Relaxed structures from a DFT study of AlH2(CH3) adsorbed on Al-terminated Al3Ta(110)

They can include metastable forms and reference structures, such as a clean host or a free molecule. Learned potentials proposed many of the starting structures, and made any amorphous part.

A slab (Al67CH5Ta18), relaxed in rev-vdW-DF2 with the first 48 atoms held:
91
Lattice="10.8783 0 0 -2.7196 12.8247 0 0 0 25" pbc="T T F"
Al 1.36 2.138 6
Al 4.079 2.138 6
Al 6.799 2.138 6
Al 9.518 2.138 6
Al -1.36 6.412 6
Al 1.36 6.412 6
Al 4.079 6.412 6
Al 6.799 6.412 6
Al -1.36 10.687 6
Al 1.36 10.687 6
Al 4.079 10.687 6
Al 6.799 10.687 6
Al 0 0 7.36
Ta 2.72 0 7.36
Al 5.439 0 7.36
Ta 8.159 0 7.36
Ta 0 4.275 7.36
Al 2.72 4.275 7.36
Ta 5.439 4.275 7.36
Al 8.159 4.275 7.36
Al 0 8.55 7.36
Ta 2.72 8.55 7.36
Al 5.439 8.55 7.36
Ta 8.159 8.55 7.36
Al 1.36 2.138 8.72
Al 4.079 2.138 8.72
Al 6.799 2.138 8.72
Al 9.518 2.138 8.72
Al -1.36 6.412 8.72
Al 1.36 6.412 8.72
Al 4.079 6.412 8.72
Al 6.799 6.412 8.72
Al -1.36 10.687 8.72
Al 1.36 10.687 8.72
Al 4.079 10.687 8.72
Al 6.799 10.687 8.72
Ta 0 0 10.079
Al 2.72 0 10.079
Ta 5.439 0 10.079
Al 8.159 0 10.079
Al 0 4.275 10.079
Ta 2.72 4.275 10.079
Al 5.439 4.275 10.079
Ta 8.159 4.275 10.079
Ta 0 8.55 10.079
Al 2.72 8.55 10.079
Ta 5.439 8.55 10.079
Al 8.159 8.55 10.079
Al 1.359 2.144 11.423
Al 4.077 2.133 11.401
Al 6.8 2.132 11.399
Al 9.52 2.144 11.424
Al 1.361 6.41 11.401
Al 4.079 6.414 11.415
Al 6.8 6.414 11.416
Al 9.517 6.41 11.4
Al -1.361 10.689 11.416
Al 1.361 10.682 11.411
Al 4.078 10.681 11.411
Al 6.799 10.687 11.414
Ta 2.729 0.002 12.778
Ta 8.148 -0.001 12.779
Ta -0.001 4.269 12.813
Ta 5.44 4.277 12.779
Ta 2.72 8.549 12.789
Ta 8.158 8.555 12.795
Al 0.001 0.029 13.031
Al 2.727 4.253 12.991
Al 8.152 4.253 12.991
Al 5.439 8.55 13.009
Al 0 8.559 13.018
Al 2.718 12.808 12.988
Al 4.111 2.121 14.024
Al 6.766 2.12 14.023
Al 1.373 6.417 14.018
Al 9.507 6.417 14.017
Al 1.356 10.693 14.05
Al 4.081 10.692 14.047
Al 1.44 2.096 14.133
Al 9.437 2.092 14.133
Al 4.081 6.409 14.053
Al 6.795 6.409 14.053
Al -1.358 10.697 14.055
Al 6.798 10.695 14.052
Al -0.003 3.774 15.572
H 1.213 2.478 15.812
H 9.664 2.474 15.812
C -0.008 4.791 17.257
H -0.9 5.435 17.318
H 0.878 5.444 17.317
H -0.004 4.128 18.135

A slab (Al67CH5Ta18), relaxed in rev-vdW-DF2 with the first 48 atoms held:
91
Lattice="10.8783 0 0 -2.7196 12.8247 0 0 0 25" pbc="T T F"
Al 1.36 2.138 6
Al 4.079 2.138 6
Al 6.799 2.138 6
Al 9.518 2.138 6
Al -1.36 6.412 6
Al 1.36 6.412 6
Al 4.079 6.412 6
Al 6.799 6.412 6
Al -1.36 10.687 6
Al 1.36 10.687 6
Al 4.079 10.687 6
Al 6.799 10.687 6
Al 0 0 7.36
Ta 2.72 0 7.36
Al 5.439 0 7.36
Ta 8.159 0 7.36
Ta 0 4.275 7.36
Al 2.72 4.275 7.36
Ta 5.439 4.275 7.36
Al 8.159 4.275 7.36
Al 0 8.55 7.36
Ta 2.72 8.55 7.36
Al 5.439 8.55 7.36
Ta 8.159 8.55 7.36
Al 1.36 2.138 8.72
Al 4.079 2.138 8.72
Al 6.799 2.138 8.72
Al 9.518 2.138 8.72
Al -1.36 6.412 8.72
Al 1.36 6.412 8.72
Al 4.079 6.412 8.72
Al 6.799 6.412 8.72
Al -1.36 10.687 8.72
Al 1.36 10.687 8.72
Al 4.079 10.687 8.72
Al 6.799 10.687 8.72
Ta 0 0 10.079
Al 2.72 0 10.079
Ta 5.439 0 10.079
Al 8.159 0 10.079
Al 0 4.275 10.079
Ta 2.72 4.275 10.079
Al 5.439 4.275 10.079
Ta 8.159 4.275 10.079
Ta 0 8.55 10.079
Al 2.72 8.55 10.079
Ta 5.439 8.55 10.079
Al 8.159 8.55 10.079
Al 1.36 2.14 11.44
Al 4.075 2.132 11.401
Al 6.797 2.134 11.41
Al 9.521 2.14 11.393
Al -1.358 6.41 11.392
Al 1.36 6.41 11.443
Al 4.077 6.417 11.4
Al 6.798 6.415 11.412
Al -1.357 10.692 11.418
Al 1.362 10.682 11.418
Al 4.081 10.685 11.415
Al 6.801 10.69 11.413
Ta 2.731 0.013 12.8
Ta -0.027 4.275 12.763
Ta 5.433 4.274 12.778
Ta 2.732 8.535 12.798
Ta 8.162 8.555 12.791
Ta 5.441 12.82 12.79
Al 0.008 0.019 13.048
Al 2.703 4.275 12.957
Al 8.136 4.276 12.967
Al 5.449 8.555 12.999
Al 2.728 12.815 13.002
Al 0.007 8.536 13.051
Al 4.107 2.133 14.024
Al 6.801 2.139 14.049
Al 9.496 2.144 13.998
Al 4.105 6.418 14.024
Al 9.498 6.405 13.998
Al 6.801 6.409 14.052
Al -1.352 10.695 14.059
Al 1.358 10.69 14.06
Al 4.073 10.674 14.053
Al 6.802 10.691 14.051
Al 1.388 2.156 14.186
Al 1.389 6.397 14.19
Al 0.345 4.276 15.521
H 1.417 2.853 15.814
H 1.421 5.695 15.814
H 9.396 3.39 17.122
C -0.823 4.274 17.112
H 9.409 5.166 17.134
H -0.231 4.26 18.04

A slab (Al67CH5Ta18), relaxed in rev-vdW-DF2 with the first 48 atoms held:
91
Lattice="10.8783 0 0 -2.7196 12.8247 0 0 0 25" pbc="T T F"
Al 1.36 2.138 6
Al 4.079 2.138 6
Al 6.799 2.138 6
Al 9.518 2.138 6
Al -1.36 6.412 6
Al 1.36 6.412 6
Al 4.079 6.412 6
Al 6.799 6.412 6
Al -1.36 10.687 6
Al 1.36 10.687 6
Al 4.079 10.687 6
Al 6.799 10.687 6
Al 0 0 7.36
Ta 2.72 0 7.36
Al 5.439 0 7.36
Ta 8.159 0 7.36
Ta 0 4.275 7.36
Al 2.72 4.275 7.36
Ta 5.439 4.275 7.36
Al 8.159 4.275 7.36
Al 0 8.55 7.36
Ta 2.72 8.55 7.36
Al 5.439 8.55 7.36
Ta 8.159 8.55 7.36
Al 1.36 2.138 8.72
Al 4.079 2.138 8.72
Al 6.799 2.138 8.72
Al 9.518 2.138 8.72
Al -1.36 6.412 8.72
Al 1.36 6.412 8.72
Al 4.079 6.412 8.72
Al 6.799 6.412 8.72
Al -1.36 10.687 8.72
Al 1.36 10.687 8.72
Al 4.079 10.687 8.72
Al 6.799 10.687 8.72
Ta 0 0 10.079
Al 2.72 0 10.079
Ta 5.439 0 10.079
Al 8.159 0 10.079
Al 0 4.275 10.079
Ta 2.72 4.275 10.079
Al 5.439 4.275 10.079
Ta 8.159 4.275 10.079
Ta 0 8.55 10.079
Al 2.72 8.55 10.079
Ta 5.439 8.55 10.079
Al 8.159 8.55 10.079
Al 1.362 2.132 11.411
Al 4.078 2.131 11.411
Al 6.799 2.137 11.414
Al 9.518 2.139 11.416
Al -1.36 6.419 11.423
Al 1.358 6.408 11.401
Al 4.081 6.407 11.399
Al 6.8 6.419 11.424
Al -1.358 10.685 11.401
Al 1.36 10.689 11.415
Al 4.08 10.689 11.416
Al 6.797 10.685 11.4
Ta 2.72 -0.001 12.789
Ta 8.158 0.005 12.795
Ta 0.01 4.277 12.778
Ta 5.429 4.274 12.779
Ta 8.159 8.544 12.813
Ta 2.721 8.552 12.779
Al 0.001 0.009 13.018
Al 5.439 0 13.009
Al 2.719 4.258 12.988
Al 8.16 4.304 13.031
Al 0.008 8.527 12.991
Al 5.432 8.528 12.991
Al 1.356 2.143 14.05
Al 4.081 2.142 14.047
Al 1.393 6.396 14.024
Al 4.048 6.395 14.023
Al -1.346 10.692 14.018
Al 6.788 10.692 14.017
Al 6.799 2.145 14.052
Al 9.521 2.147 14.055
Al -1.278 6.37 14.133
Al 6.718 6.368 14.133
Al 1.362 10.684 14.053
Al 4.076 10.684 14.053
Al 8.158 8.049 15.572
H 6.946 6.749 15.812
H 9.373 6.752 15.812
C 8.155 9.064 17.258
H -1.839 9.72 17.316
H 7.262 9.707 17.321
H 8.162 8.402 18.136
